Relaxed crystal structures

LiZr2N3 (Cmcm), relaxed in r2SCAN:
{"group": "Cmcm", "cell": {"a": 11.417, "b": 6.607, "c": 4.397}, "sites": [["Li", "4c", 0, 0.1326, 0.25], ["Zr", "8g", 0.1587, 0.6782, 0.25], ["N", "4c", 0, 0.8132, 0.25], ["N", "8g", 0.1823, 0.3515, 0.25]]}

Li4ZrTiN4 (P-3m1), relaxed in r2SCAN:
{"group": "P-3m1", "cell": {"a": 3.18, "c": 10.776}, "sites": [["Zr", "1a", 0, 0, 0], ["Ti", "1b", 0, 0, 0.5], ["N", "2d", "1/3", "2/3", 0.8847], ["N", "2d", "1/3", "2/3", 0.3968], ["Li", "2d", "1/3", "2/3", 0.1955], ["Li", "2d", "1/3", "2/3", 0.6817]]}
